Relaxed structures: In(101) on Ta2O5(111) (B-type pentoxide structure)

The metal film is strained to fit the substrate, and the learned potential PET-MAD placed it. DFT then relaxed the substrate's upper half and the film's two nearest planes, with the rest of the film rigid.

The strained film alone (40 In atoms), relaxed in r2SCAN+rVV10:
40
Lattice="6.8346 0 0 -0.9056 14.6507 0 0 0 30.8451" pbc="T T F"
In 0.651 2.225 17.218
In 4.098 2.176 17.241
In 5.928 5.114 17.219
In 1.285 8.018 17.221
In 4.764 8.098 17.198
In 3.018 10.939 17.206
In -0.335 10.951 17.205
In 4.648 13.817 17.166
In 1.159 13.915 17.198
In 2.52 5.05 17.286
In 2.417 1.243 19.79
In 5.87 1.179 19.777
In 4.341 4.114 19.818
In 0.878 4.174 19.817
In 3.001 7.078 19.772
In 6.381 7.111 19.802
In 1.336 9.993 19.808
In 4.76 10.034 19.798
In -0.395 12.923 19.805
In 3.028 12.959 19.767
In 0.783 0.272 22.322
In 4.2 0.272 22.322
In 2.652 3.202 22.322
In 6.069 3.202 22.322
In 1.104 6.132 22.322
In 4.521 6.132 22.322
In -0.444 9.062 22.322
In 2.974 9.062 22.322
In 1.425 11.993 22.322
In 4.843 11.993 22.322
In 1.061 2.32 25.021
In 4.479 2.32 25.021
In 2.93 5.25 25.021
In 6.348 5.25 25.021
In 1.382 8.181 25.021
In 4.8 8.181 25.021
In -0.166 11.111 25.021
In 3.252 11.111 25.021
In 1.704 14.041 25.021
In 5.121 14.041 25.021

The substrate's slab alone (60 O and 24 Ta atoms), relaxed in r2SCAN+rVV10:
84
Lattice="6.8346 0 0 -0.9056 14.6507 0 0 0 30.8451" pbc="T T F"
O 2.643 1.044 5.5
O 2.19 8.37 5.5
O 0.061 6.979 5.936
O -0.392 14.304 5.936
O 2.413 4.797 5.952
O 1.961 12.122 5.952
O 0.587 2.85 6.247
O 0.134 10.175 6.247
Ta 2.49 2.67 6.421
O 4.475 2.781 6.409
Ta 2.071 6.576 6.381
Ta 2.038 9.995 6.421
O 4.022 10.106 6.409
Ta 1.618 13.901 6.381
O 3.934 6.971 7.013
O 3.481 14.296 7.013
O 5.806 4.953 7.202
O 5.353 12.278 7.202
Ta 5.79 6.835 7.433
Ta 5.337 14.161 7.433
Ta 5.96 3.128 7.468
Ta 5.508 10.454 7.468
O 1.188 6.394 7.989
O 0.735 13.72 7.989
O 2.382 2.05 8.139
O 1.929 9.376 8.139
O 6.637 1.28 8.318
O 6.184 8.605 8.318
O 0.588 3.772 9.036
O 0.135 11.097 9.036
O 4.845 3.111 9.109
O 4.392 10.436 9.109
O 5.779 6.126 9.492
O 5.326 13.452 9.492
Ta 1.219 1.891 9.84
O 2.915 5.445 9.83
Ta 1.007 5.528 9.813
Ta 0.767 9.217 9.84
O 2.462 12.77 9.83
Ta 0.554 12.854 9.813
O 1.555 0.135 10.263
O 1.102 7.46 10.263
O 4.431 0.711 10.404
O 3.978 8.037 10.404
O 2.602 2.734 10.811
Ta 4.529 2.683 10.839
Ta 4.335 6.288 10.827
Ta 4.076 10.008 10.839
O 2.149 10.059 10.811
Ta 3.883 13.613 10.827
O 6.577 2.06 11.168
O 6.124 9.385 11.168
O 4.949 4.407 11.632
O 0.685 5.067 11.561
O 4.496 11.733 11.632
O 0.232 12.392 11.561
O 5.734 6.898 12.345
O 5.281 14.223 12.345
O 3.158 6.123 12.532
O 2.706 13.448 12.532
O 4.341 1.796 12.663
O 3.889 9.121 12.663
Ta 6.573 1.354 13.222
Ta 6.421 5.06 13.211
Ta 6.12 8.679 13.222
Ta 5.968 12.386 13.211
O 6.568 3.235 13.466
O 6.115 10.56 13.466
O 1.595 1.213 13.639
O 1.142 8.538 13.639
Ta 3.052 5.515 14.248
Ta 2.599 12.84 14.248
Ta 3.457 1.607 14.268
O 1.064 5.409 14.27
Ta 3.004 8.933 14.268
O 0.611 12.735 14.27
O 4.954 5.336 14.426
O 4.501 12.662 14.426
O 5.471 1.205 14.716
O 3.12 3.386 14.707
O 5.019 8.53 14.716
O 2.668 10.711 14.707
O 2.893 7.148 15.161
O 2.441 14.473 15.161

The strained film alone (40 In atoms), relaxed in r2SCAN+rVV10:
40
Lattice="6.8346 0 0 -0.9056 14.6507 0 0 0 30.8451" pbc="T T F"
In 0.615 2.309 17.338
In 4.032 2.309 17.338
In 2.484 5.239 17.338
In 5.901 5.239 17.338
In 0.936 8.169 17.338
In 4.353 8.169 17.338
In -0.612 11.099 17.338
In 2.805 11.099 17.338
In 1.257 14.03 17.338
In 4.675 14.03 17.338
In 2.423 1.391 19.926
In 5.84 1.391 19.926
In 0.875 4.321 19.926
In 4.292 4.321 19.926
In 2.744 7.251 19.926
In 6.161 7.251 19.926
In 1.196 10.181 19.926
In 4.613 10.181 19.926
In -0.352 13.111 19.926
In 3.065 13.111 19.926
In 0.779 0.527 22.442
In 4.196 0.527 22.442
In 2.648 3.457 22.442
In 6.065 3.457 22.442
In 1.1 6.387 22.442
In 4.517 6.387 22.442
In -0.448 9.317 22.442
In 2.969 9.317 22.442
In 1.421 12.247 22.442
In 4.838 12.247 22.442
In 1.057 2.575 25.142
In 4.474 2.575 25.142
In 2.926 5.505 25.142
In 6.344 5.505 25.142
In 1.378 8.435 25.142
In 4.796 8.435 25.142
In -0.17 11.366 25.142
In 3.247 11.366 25.142
In 1.7 14.296 25.142
In 5.117 14.296 25.142
